Relaxed structures from a DFT study of a free-standing 1.75 nm thick (0001) film of MoP (P-6m2); 11 atomic layers, both faces Mo-terminated

They can include metastable forms, forms that only their symmetry keeps from distorting, and reference structures, such as a clean host or a free molecule. Many lattices were held, and may come from another functional.

A film (6 Mo and 5 P atoms), relaxed in PBEsol:
11
Lattice="3.2359 0 0 1.618 2.8024 0 0 0 30.9" pbc="T T F"
Mo 0 0 7.66
P 1.618 0.934 9.05
Mo 0 0 10.708
P 1.618 0.934 12.275
Mo 0 0 13.869
P 1.618 0.934 15.45
Mo 0 0 17.031
P 1.618 0.934 18.625
Mo 0 0 20.192
P 1.618 0.934 21.85
Mo 0 0 23.24

A film (6 Mo and 5 P atoms), relaxed in r2SCAN:
11
Lattice="3.2359 0 0 1.618 2.8024 0 0 0 30.9" pbc="T T F"
Mo 0 0 7.587
P 1.618 0.934 8.98
Mo 0 0 10.667
P 1.618 0.934 12.241
Mo 0 0 13.855
P 1.618 0.934 15.45
Mo 0 0 17.045
P 1.618 0.934 18.659
Mo 0 0 20.233
P 1.618 0.934 21.92
Mo 0 0 23.313
